Relaxed surfaces of Cd3B2O6 (Pnnm)

Miller indices refer to the conventional cell with roughly a = 6.0 Å, b = 4.8 Å, c = 9.0 Å. A slab's termination, or an adsorbate's site, needn't be the most stable one. Unless it was free, the lattice is the bulk crystal's, which may come from another functional.

A (101) slab (12 B, 18 Cd and 36 O atoms), relaxed in r2SCAN:
66
Lattice="4.7886 0 0 0 10.8412 0 0 0 27.852" pbc="T T F"
O 3.544 1.011 7.295
O 3.639 6.431 7.295
O 0.609 2.543 7.38
O 1.786 7.964 7.38
B 0.048 1.303 7.631
Cd 4.67 4.559 7.559
B 2.346 6.724 7.631
Cd 2.513 9.979 7.559
O 0.837 0.396 8.356
O 1.558 5.817 8.356
Cd 2.335 2.212 8.809
Cd 0.059 7.632 8.809
O 3.814 3.866 9.476
O 3.369 9.286 9.476
B 4.557 2.966 10.245
B 2.626 8.387 10.245
O 1.098 3.172 10.516
Cd 2.31 5.226 10.496
O 1.297 8.592 10.516
Cd 0.085 10.647 10.496
O 3.886 1.81 10.615
O 3.297 7.231 10.615
O 1.555 0.26 12.196
O 0.839 5.681 12.196
Cd 2.387 2.35 12.351
O 3.614 4.352 12.35
Cd 0.008 7.771 12.351
O 3.569 9.772 12.35
B 0.151 4.55 12.644
B 2.243 9.971 12.644
O 0.856 3.707 13.495
O 1.538 9.127 13.495
Cd 0 0 13.926
Cd 2.394 5.421 13.926
O 3.251 1.714 14.357
O 3.932 7.134 14.357
B 2.545 0.87 15.208
B 4.638 6.291 15.208
O 1.22 1.069 15.502
Cd 4.781 3.07 15.501
O 1.174 6.489 15.502
Cd 2.402 8.491 15.501
O 3.949 5.16 15.656
O 3.234 10.581 15.656
O 1.491 3.61 17.237
O 0.903 9.031 17.237
O 3.492 2.249 17.336
O 3.691 7.669 17.336
Cd 4.704 0.195 17.355
Cd 2.479 5.615 17.355
B 2.162 2.454 17.607
B 0.232 7.875 17.607
O 1.419 1.555 18.376
O 0.975 6.975 18.376
Cd 4.729 3.209 19.043
Cd 2.453 8.629 19.043
O 3.231 5.024 19.496
O 3.952 10.445 19.496
B 2.443 4.118 20.221
B 4.74 9.538 20.221
Cd 2.275 0.862 20.293
Cd 0.119 6.283 20.293
O 3.003 2.877 20.472
O 4.18 8.298 20.472
O 1.15 4.41 20.557
O 1.244 9.831 20.557

A (211) slab (20 B, 30 Cd and 60 O atoms), relaxed in r2SCAN:
110
Lattice="10.2237 0 0 -4.4857 10.37 0 0 0 26.0304" pbc="T T F"
O 6.554 0.029 7.295
O 3.481 4.874 7.399
O -1.795 4.794 7.547
O 5.527 6.062 7.773
B 4.156 5.892 7.948
Cd 6.559 7.894 7.919
O -2.882 9.94 7.903
O -0.39 0.973 8.029
Cd 3.521 2.896 8.002
Cd -0.202 3.276 8.018
B -1.012 5.847 8.002
B 0.962 0.774 8.14
B 6.069 0.962 8.128
Cd 2.858 8.707 8.105
O 0.299 5.531 8.225
O -1.552 7.111 8.322
O 4.671 1.022 8.385
O 1.68 1.933 8.525
Cd 6.63 4.253 8.63
Cd -0.781 9.386 8.642
O 3.495 6.842 8.784
O 6.827 1.875 8.884
O 1.046 8.525 9.68
O 4.721 3.738 9.782
Cd 1.442 6.205 9.949
Cd 8.705 1.044 10.01
O 6.263 8.259 10.139
O -0.577 3.193 10.303
O 3.15 9.441 10.328
B 1.778 9.329 10.542
B -3.267 9.403 10.508
Cd 5.278 1.752 10.622
O 7.724 4.644 10.56
Cd -2.005 6.945 10.63
O -1.887 9.241 10.642
B -1.136 4.385 10.705
B 3.986 4.499 10.653
O 0.592 0.204 10.835
O 2.614 4.359 10.766
Cd 1.492 2.368 10.976
Cd 4.347 7.618 11.083
O -0.367 5.435 11.204
O 4.619 5.374 11.522
O 1.162 10.101 11.506
O 3.366 1.681 12.081
O 2.281 7.153 12.072
O 8.441 1.389 12.365
Cd 6.485 4.594 12.543
Cd -0.894 9.768 12.585
B -1.068 2.487 12.849
O 5.454 2.566 12.763
O -2.786 6.733 12.77
Cd 0 0 13.015
O 0.307 2.306 12.999
B 4.079 2.477 12.975
Cd 2.869 5.185 13.015
O 5.431 8.064 13.031
B 1.659 7.893 13.055
B 6.806 7.883 13.181
O 8.524 3.637 13.26
O 0.284 7.804 13.268
Cd 6.632 0.602 13.446
Cd -0.747 5.776 13.488
O -2.703 8.981 13.665
O 2.372 8.689 13.95
O 3.457 3.217 13.958
O 4.576 0.269 14.525
O 1.119 4.996 14.508
O 6.105 4.935 14.826
Cd 1.391 2.752 14.948
Cd 4.246 8.002 15.055
O 5.146 10.166 15.195
O 3.124 6.011 15.264
B 6.874 5.985 15.325
O 7.625 1.129 15.388
Cd 7.743 3.425 15.401
B 1.752 5.871 15.377
Cd 0.46 8.618 15.409
B 3.96 1.041 15.488
B 9.005 0.967 15.523
O -1.986 5.726 15.47
O 2.588 0.929 15.702
O 6.315 7.177 15.728
O -0.525 2.111 15.891
Cd -2.967 9.326 16.021
Cd 4.296 4.165 16.081
O 1.017 6.632 16.248
O 4.692 1.845 16.35
O -1.089 8.495 17.147
O 2.243 3.528 17.247
Cd 6.519 0.984 17.388
Cd -0.892 6.117 17.401
O 4.058 8.437 17.506
O 1.067 9.348 17.646
O 7.29 3.259 17.709
O 5.439 4.839 17.806
Cd 2.88 1.663 17.926
B -0.331 9.408 17.902
B 4.776 9.596 17.891
B 6.75 4.523 18.029
Cd 5.94 7.094 18.013
Cd 2.217 7.474 18.028
O 6.128 9.397 18.001
O 8.62 0.43 18.127
Cd -0.821 2.476 18.112
B 1.582 4.478 18.083
O 0.211 4.308 18.257
O 7.533 5.576 18.484
O 2.257 5.496 18.631
O -0.816 10.341 18.735

A (012) slab (16 B, 24 Cd and 48 O atoms), relaxed in r2SCAN:
88
Lattice="5.9948 0 0 0 13.1649 0 0 0 27.4725" pbc="T T F"
O 2.635 2.387 7.608
O 1.288 0.374 7.738
O 1.813 10.166 7.875
Cd 3.275 4.641 8.005
Cd 2.927 8.454 8.01
O 4.091 6.627 8.109
B 3.901 2.051 8.166
O 4.783 3.08 8.221
B 1.674 1.55 8.257
Cd 2.786 11.958 8.446
O 4.025 0.815 8.726
O 1.096 7.414 8.846
Cd 0.175 9.486 9.224
O 1.687 5.139 9.414
B 4.533 6.825 9.421
O 1.305 1.924 9.538
Cd 5.927 13.156 9.48
O 4.675 11.2 9.721
B 1.438 6.486 9.752
O 4.432 8.132 9.879
Cd 0.019 3.66 10.019
O 4.839 5.758 10.25
O 1.851 12.313 10.554
Cd 2.972 1.113 10.983
O 1.685 6.789 11.107
O 1.302 10.026 11.091
B 4.45 11.511 11.067
O 4.269 2.928 11.439
Cd 2.993 4.925 11.361
B 1.532 11.347 11.467
O 4.707 12.827 11.452
Cd 3.009 8.552 11.627
O 4.087 10.568 12.001
O 1.054 3.969 12.142
Cd 5.982 6.016 12.471
O 1.661 1.7 12.709
B 4.533 3.216 12.778
O 1.303 11.642 12.806
Cd 5.964 9.665 12.897
B 1.406 3.021 13.07
O 4.643 7.701 13.067
O 4.298 4.536 13.178
Cd 5.959 0.205 13.286
O 4.885 2.25 13.685
O 1.887 8.788 13.787
Cd 2.962 10.833 14.187
O 1.301 6.503 14.295
O 1.646 3.337 14.405
B 4.403 8.018 14.402
Cd 2.967 1.374 14.575
B 1.535 7.822 14.694
O 4.3 12.562 14.666
O 4.658 9.339 14.763
Cd 2.985 5.022 15.001
O 4.051 7.069 15.331
O 1.089 0.47 15.472
Cd 0.012 2.486 15.846
O 1.272 8.11 16.033
O 1.71 11.376 16.02
B 4.53 12.857 16.005
Cd 5.99 6.114 16.112
O 4.299 1.012 16.381
O 4.682 4.249 16.366
B 1.452 12.693 16.406
Cd 5.969 9.925 16.489
O 4.848 11.89 16.919
O 1.841 5.28 17.222
Cd 3.017 7.378 17.453
O 1.434 2.907 17.594
B 4.435 4.552 17.721
O 1.678 13.004 17.752
O 4.302 9.115 17.934
Cd 2.93 11.047 17.993
B 1.536 4.214 18.051
O 4.684 5.899 18.059
Cd 3.172 1.553 18.249
O 4.093 3.625 18.626
O 1.028 10.223 18.747
Cd 5.783 12.245 19.026
B 4.671 9.489 19.216
O 1.785 7.958 19.251
B 0.903 8.987 19.307
O 1.094 4.412 19.363
Cd 5.924 2.584 19.462
Cd 0.277 6.397 19.467
O 4.811 0.873 19.597
O 4.286 10.665 19.734
O 5.632 8.651 19.865
